Computed properties of CdAl4SbAs2PSe (Pm)

This crystal was modelled from CdAl4As4Se (R3m; itself a constructed crystal) by replacing 25% of the As by Sb in an ordered pattern, then replacing 33.3% of the As by P in an ordered pattern.

How was it computed?
VASP relaxed the cell in HSE06, with PBE PAW potentials (Al, P, As, Se, Cd, Sb_GW), a 450 eV cutoff, Gaussian smearing of 0.02 eV, 25% exact exchange screened at 0.2 1/Å, and energies, forces and stresses corrected to twice the k-points along each axis by r2SCAN's change. A copy was also relaxed with r2SCAN (VASP).

Computing times, on virtual CPUs of a shared Intel Xeon server
Method | k-points | One run
HSE06 (VASP) | 4×3×1 | not given
r2SCAN (VASP) | 5×3×1 | not given
r2SCAN+D3(BJ) (GPAW) | 5×3×1 | 9.3 min on 2 CPUs
DD-r2SCANH (VASP) | 3×2×1 | not given
One run is the wall time to compute the 20-atom cell from scratch, at fixed geometry with those k-points, plus any analysis of its bands, orbitals and charges, which differs between methods. One run of DD-r2SCANH (VASP) leaves out the run for its permittivity. Semilocal runs correct the energies, forces and stresses of HSE06 (VASP) for a coarse k-mesh, and a single run's time leaves them out.

Spin-orbit coupling is left out of the properties listed below, though the crystal holds Sb. The formation energy's elemental references include orthorhombic P. The HSE06 k-mesh is coarse, which can put its gap about 0.05 eV off.

Where are the atoms?
The crystal is monoclinic (Pm). Its primitive cell in fractional coordinates:
a, b, c = 4.092, 7.095, 17.063 Å; α, β, γ = 97.93°, 90°, 90°
Al 0 0.1997 0.5916
Al 0.5 0.6922 0.5825
Al 0.5 0.8828 0.2027
Al 0 0.418 0.2036
Al 0.5 0.1154 0.7815
Al 0 0.5699 0.7888
Al 0 0.8015 0.3961
Al 0.5 0.2962 0.394
Sb 0 0.0514 0.1477
Sb 0.5 0.7446 0.7383
P 0.5 0.5512 0.1598
P 0 0.2436 0.7347
As 0.5 0.9479 0.3485
As 0 0.4528 0.3501
As 0 0.8515 0.5416
As 0.5 0.3434 0.541
Se 0.5 0.1588 0.9231
Se 0 0.6293 0.9314
Cd 0 0.9955 0.9853
Cd 0.5 0.5052 0.0107

What is known of its stability?
At 0 K, the machine-learned potential PET-OMAD-S finds no imaginary vibration in a supercell of 40 atoms.

What does the calculation predict?
Method | Band gap (eV) | Formation energy (eV/atom) | Volume per atom (Å³)
HSE06 | 1.53 | −0.577 | 24.53
r2SCAN | 1.22 | −0.571 | 24.55

In HSE06 the gap is nearly direct in this ordered cell; the valence edge is mainly Sb p. PBEsol in the program VASP disagrees on the formation energy, giving −0.395 eV/atom. The machine-learned potential PET-OMAD-S disagrees on the formation energy, giving −0.403 eV/atom.